Crystal record: CrFe2Pd (Fm-3m)

This crystal was modelled from CrMn2Ni (Fm-3m; itself a constructed crystal) by replacing Ni by Pd, then replacing Mn by Fe.

Structure relaxed by PBEsol in the program VASP. Also run on that structure: TASK (VASP). Relaxed separately: the machine-learned potential PET-OMat-S.

Computing times, on virtual CPUs of a shared Intel Xeon server
Method | k-points | One run
PBEsol (VASP) | 11×11×11 | not given
TASK (VASP) | 11×11×11 | not given
RPA@PBEsol (VASP) | n/a | not given
PET-OMat-S | n/a | under 1 s on 1 CPU
PBEsol+DMFT (w2dynamics) | 18×18×18 | 13 min on 8 CPUs
One run is the wall time to compute the 4-atom cell from scratch, at fixed geometry with those k-points, plus any analysis of its bands, orbitals and charges, which differs between methods. The RPA's time for a cell covers about twenty starts of its program, on the primitive cell and several k-meshes, which count as one run. DMFT's k-points and times are for primitive cells, which can have fewer atoms, and one run covers its bands and all the iterations of its loop.

A machine-learned potential finds that this structure, once disturbed, distorts and gains at least 169 meV per atom. The Fermi velocity is from interpolated bands, which at times puts it 10 to 20% too low. TASK is a meta-GGA for band gaps, whose exchange depends strongly on the kinetic energy density, with LDA correlation. The density of states is a broadened average over interpolated bands, and can be 20% or more from the value at the Fermi level itself. Bulk CrFe2Pd was computed with parallel spins. At its relaxed geometry under PBEsol, one antiparallel start ends about 55 meV per magnetic atom lower, so the moment, gap and stability given are not the ground state's.

The crystal is cubic (Fm-3m). Its primitive cell in extended XYZ format, in Å:
4
Lattice="0 2.8988 2.8988 2.8988 0 2.8988 2.8988 2.8988 0" pbc="T T T"
Cr 0 0 0
Fe 1.449 1.449 1.449
Fe 4.348 4.348 4.348
Pd 2.899 2.899 2.899

Property | Method and value
Formation energy (eV/atom) | PET-OMat-S gives 0.232
Spin moment per atom (μB) | TASK gives 2.65
Volume per atom (Å³) | PET-OMat-S gives 13.14
Density of states at E_F (states/eV per atom) | TASK gives 0.62
Mean Fermi velocity (10⁵ m/s) | TASK gives 3.4

LDA in the program GPAW has no result, as it didn't converge within the allowed steps. Dynamical mean-field theory (PBEsol+DMFT in w2dynamics; U = 4.5 eV and J = 0.7 eV on Cr d; U = 6.6 eV and J = 0.82 eV on Fe d; U = 5.1 eV and J = 0.7 eV on Pd d) describes the paramagnet at 600 K. Such results depend on U and J. The paramagnet is a bad metal, in which d electrons of Fe scatter too strongly to form quasiparticles, so it has no mass enhancement. It has unscreened d moments of up to 2.0 μB.

At 0 K, PBEsol finds it unstable against strain. In PBEsol it is unstable against its elements. The RPA's numerical error is about 5 meV per atom in a crystal with a clear gap and 15 in one without (40 in a magnetic metal), or at times three times that, so it doesn't resolve smaller differences. Its formation energies count from magnetic elements whose own energies can be 0.1 to 0.2 eV per atom off. In RPA@PBEsol (VASP), at the PBEsol geometry and so with some strain energy, this crystal's formation energy from the elements is 0.155 eV/atom.